Relaxed crystal structures

Mg(ClO2)2·6H2O (P42/nmc), relaxed in r2SCAN+rVV10:
{"group": "P4_2/nmc", "origin": 2, "cell": {"a": 7.392, "c": 9.668}, "sites": [["Mg", "2a", 0.75, 0.25, 0.75], ["H", "8g", 0.25, 0.6408, 0.5163], ["H", "16h", 0.0563, 0.0559, 0.1934], ["Cl", "4d", 0.25, 0.25, -0.0007], ["O", "4c", 0.75, 0.25, 0.5398], ["O", "8f", 0.0542, 0.9458, 0.25], ["O", "8g", 0.25, 0.0774, 0.5956]]}

MgSeO3 (Pnma), relaxed in r2SCAN+rVV10:
{"group": "Pnma", "cell": {"a": 5.901, "b": 7.619, "c": 4.989}, "sites": [["Mg", "4b", 0, 0, 0.5], ["Se", "4c", 0.0203, 0.25, 0.9819], ["O", "4c", 0.0687, 0.25, 0.3217], ["O", "8d", 0.1819, 0.078, 0.8612]]}

MgB7 (Imma), relaxed in r2SCAN+rVV10:
{"group": "Imma", "cell": {"a": 5.954, "b": 10.422, "c": 8.093}, "sites": [["Mg", "4c", 0.25, 0.25, 0.25], ["Mg", "4e", 0, 0.25, 0.6357], ["B", "8h", 0, 0.0826, 0.1763], ["B", "8h", 0, 0.1663, 0.9756], ["B", "8h", 0, 0.1415, 0.3846], ["B", "16j", 0.247, 0.0781, 0.0447], ["B", "16j", 0.1557, 0.9361, 0.1633]]}

Mg(IO3)2 (P21), relaxed in r2SCAN+rVV10:
{"group": "P2_1", "cell": {"a": 5.494, "b": 4.935, "c": 10.931, "beta": 119.86}, "sites": [["Mg", "2a", 0.0108, 0.088, 0.7455], ["I", "2a", 0.6912, 0.0214, 0.9307], ["I", "2a", 0.6355, 0.0101, 0.4012], ["O", "2a", 0.3594, 0.8473, 0.8733], ["O", "2a", 0.9117, 0.8046, 0.079], ["O", "2a", 0.774, 0.8586, 0.8061], ["O", "2a", 0.3425, 0.8201, 0.3914], ["O", "2a", 0.9097, 0.8687, 0.5661], ["O", "2a", 0.6925, 0.8052, 0.2797]]}

MgBe2N2 (P-3m1), relaxed in r2SCAN+rVV10:
{"group": "P-3m1", "cell": {"a": 2.935, "c": 5.053}, "sites": [["Mg", "1a", 0, 0, 0], ["Be", "2d", "1/3", "2/3", 0.6282], ["N", "2d", "1/3", "2/3", 0.2771]]}

MgBe3C2 (P4/nmm), relaxed in r2SCAN+rVV10:
{"group": "P4/nmm", "origin": 2, "cell": {"a": 3.118, "c": 9.691}, "sites": [["Mg", "2c", 0.25, 0.25, 0.4141], ["Be", "2a", 0.75, 0.25, 0], ["Be", "4f", 0.75, 0.25, 0.2232], ["C", "2c", 0.25, 0.25, 0.1104], ["C", "2c", 0.25, 0.25, 0.6647]]}

MgBe3S4 (I-42m), relaxed in r2SCAN+rVV10:
{"group": "I-42m", "cell": {"a": 5.082, "c": 10.02}, "sites": [["Mg", "2a", 0, 0, 0], ["Be", "2b", 0, 0, 0.5], ["Be", "4d", 0, 0.5, 0.25], ["S", "8i", 0.2734, 0.2734, 0.1344]]}
